Relaxed crystal structures

Li3BN2 (I41/amd), relaxed in r2SCANh:
{"group": "I4_1/amd", "origin": 2, "cell": {"a": 6.558, "c": 10.24}, "sites": [["Li", "8e", 0, 0.25, 0.0001], ["Li", "16g", 0.275, 0.525, 0.875], ["B", "8e", 0, 0.25, 0.228], ["N", "16h", 0, 0.0465, 0.2235]]}

La3BN4 (R-3c), relaxed in r2SCANh:
{"group": "R-3c", "cell": {"a": 7.26, "c": 15.869}, "sites": [["La", "18e", 0.6007, 0, 0.25], ["B", "6a", 0, 0, 0.25], ["N", "18e", 0.2069, 0, 0.25], ["N", "6b", 0, 0, 0]]}

Ac3BN4 (R-3c), relaxed in r2SCANh:
{"group": "R-3c", "cell": {"a": 7.541, "c": 16.421}, "sites": [["Ac", "18e", 0.6027, 0, 0.25], ["B", "6a", 0, 0, 0.25], ["N", "18e", 0.2003, 0, 0.25], ["N", "6b", 0, 0, 0]]}

Mg9B2N8 (P63/mmc), relaxed in r2SCANh:
{"group": "P6_3/mmc", "cell": {"a": 3.504, "c": 44.011}, "sites": [["Mg", "4f", "1/3", "2/3", 0.0215], ["Mg", "4e", 0, 0, 0.0678], ["Mg", "4f", "1/3", "2/3", 0.1142], ["Mg", "4f", "2/3", "1/3", 0.2037], ["Mg", "2b", 0, 0, 0.25], ["B", "4e", 0, 0, 0.1589], ["N", "2a", 0, 0, 0], ["N", "4f", "1/3", "2/3", 0.0679], ["N", "4e", 0, 0, 0.1286], ["N", "4e", 0, 0, 0.1893], ["N", "2d", "2/3", "1/3", 0.25]]}

Mg3BN3 (P-6m2), relaxed in r2SCANh:
{"group": "P-6m2", "cell": {"a": 3.525, "c": 8.005}, "sites": [["Mg", "1a", 0, 0, 0], ["Mg", "2h", "1/3", "2/3", 0.2541], ["B", "1b", 0, 0, 0.5], ["N", "2g", 0, 0, 0.333], ["N", "1c", "1/3", "2/3", 0]]}

La3B2N4 (Immm), relaxed in r2SCANh:
{"group": "Immm", "cell": {"a": 3.624, "b": 6.418, "c": 10.984}, "sites": [["La", "2a", 0, 0, 0], ["La", "4j", 0.5, 0, 0.2991], ["B", "4h", 0, 0.1421, 0.5], ["N", "8l", 0, 0.2542, 0.383]]}

La4B3N6 (C2/m), relaxed in r2SCANh:
{"group": "C2/m", "cell": {"a": 7.634, "b": 10.814, "c": 9.835, "beta": 101.14}, "sites": [["La", "4i", 0.3271, 0, 0.3025], ["La", "8j", 0.1769, 0.3015, 0.1581], ["La", "4h", 0, 0.1987, 0.5], ["B", "4i", 0.9724, 0, 0.25], ["B", "4i", 0.3047, 0, 0.592], ["B", "4i", 0.5887, 0, 0.9506], ["N", "8j", 0.01, 0.1222, 0.2567], ["N", "8j", 0.3313, 0.1226, 0.5796], ["N", "8j", 0.6438, 0.1222, 0.9051]]}

La7B2N9 (P3), relaxed in r2SCANh:
{"group": "P3", "cell": {"a": 9.632, "c": 3.611}, "sites": [["La", "1a", 0, 0, 0], ["La", "3d", 0.1075, 0.4106, 0.8549], ["La", "3d", 0.4147, 0.2911, 0.3702], ["B", "1b", "1/3", "2/3", 0.3579], ["B", "1c", "2/3", "1/3", 0.8685], ["N", "3d", 0.1674, 0.6422, 0.3586], ["N", "3d", 0.2131, 0.0175, 0.363], ["N", "3d", 0.5418, 0.1649, 0.8681]]}

Ac7B2N9 (P3), relaxed in r2SCAN:
{"group": "P3", "cell": {"a": 9.967, "c": 3.766}, "sites": [["Ac", "1a", 0, 0, 0], ["Ac", "3d", 0.1087, 0.4106, 0.8584], ["Ac", "3d", 0.4151, 0.2937, 0.3733], ["B", "1b", "1/3", "2/3", 0.3601], ["B", "1c", "2/3", "1/3", 0.8718], ["N", "3d", 0.1709, 0.6408, 0.3607], ["N", "3d", 0.2126, 0.0156, 0.365], ["N", "3d", 0.5439, 0.1693, 0.8714]]}

La3BN4 (Pnma), relaxed in r2SCAN:
{"group": "Pnma", "cell": {"a": 6.945, "b": 11.02, "c": 6.544}, "sites": [["La", "4c", 0.4505, 0.25, 0.1266], ["La", "8d", 0.32, 0.0637, 0.7026], ["B", "4c", 0.0828, 0.25, 0.9402], ["N", "4c", 0.0513, 0.25, 0.7179], ["N", "8d", 0.1029, 0.1356, 0.0531], ["N", "4b", 0, 0, 0.5]]}

La3BN4 (Pna21), relaxed in r2SCAN:
{"group": "Pna2_1", "cell": {"a": 6.938, "b": 6.557, "c": 11.06}, "sites": [["La", "4a", 0.0512, 0.129, 0], ["La", "4a", 0.1789, 0.7003, 0.2005], ["La", "4a", 0.1821, 0.6998, 0.8284], ["B", "4a", 0.0838, 0.4367, 0.5162], ["N", "4a", 0.0081, 0.9794, 0.2859], ["N", "4a", 0.0521, 0.2149, 0.5198], ["N", "4a", 0.1017, 0.5414, 0.399], ["N", "4a", 0.1046, 0.5556, 0.6282]]}

La3BN4 (Cmc21), relaxed in r2SCAN:
{"group": "Cmc2_1", "cell": {"a": 3.594, "b": 12.54, "c": 10.995}, "sites": [["La", "4a", 0, 0.9121, 0.245], ["La", "4a", 0, 0.6273, 0.0784], ["La", "4a", 0, 0.6306, 0.4413], ["B", "4a", 0, 0.2321, 0.2612], ["N", "4a", 0, 0.1149, 0.2638], ["N", "4a", 0, 0.2908, 0.1449], ["N", "4a", 0, 0.2975, 0.3726], ["N", "4a", 0, 0.9879, 0.0305]]}

Mg3BN3 (P63/m), relaxed in r2SCAN:
{"group": "P6_3/m", "cell": {"a": 7.578, "c": 3.601}, "sites": [["Mg", "6h", 0.3635, 0.3613, 0.25], ["B", "2c", "1/3", "2/3", 0.25], ["N", "6h", 0.5432, 0.6954, 0.25]]}

La3BN4 (Cmc21), relaxed in r2SCANh:
{"group": "Cmc2_1", "cell": {"a": 3.59, "b": 12.522, "c": 10.982}, "sites": [["La", "4a", 0, 0.9119, 0.245], ["La", "4a", 0, 0.6272, 0.0783], ["La", "4a", 0, 0.6307, 0.4413], ["B", "4a", 0, 0.232, 0.2611], ["N", "4a", 0, 0.1148, 0.2637], ["N", "4a", 0, 0.2907, 0.1449], ["N", "4a", 0, 0.2974, 0.3725], ["N", "4a", 0, 0.9879, 0.0304]]}

La3BN4 (Pnma), relaxed in r2SCANh:
{"group": "Pnma", "cell": {"a": 10.978, "b": 3.591, "c": 12.53}, "sites": [["La", "4c", 0.2338, 0.25, 0.1622], ["La", "4c", 0.0686, 0.75, 0.3796], ["La", "4c", 0.4313, 0.75, 0.3784], ["B", "4c", 0.2488, 0.25, 0.4824], ["N", "4c", 0.2486, 0.25, 0.3652], ["N", "4c", 0.136, 0.25, 0.5452], ["N", "4c", 0.3638, 0.25, 0.5434], ["N", "4c", 0.0181, 0.25, 0.2375]]}
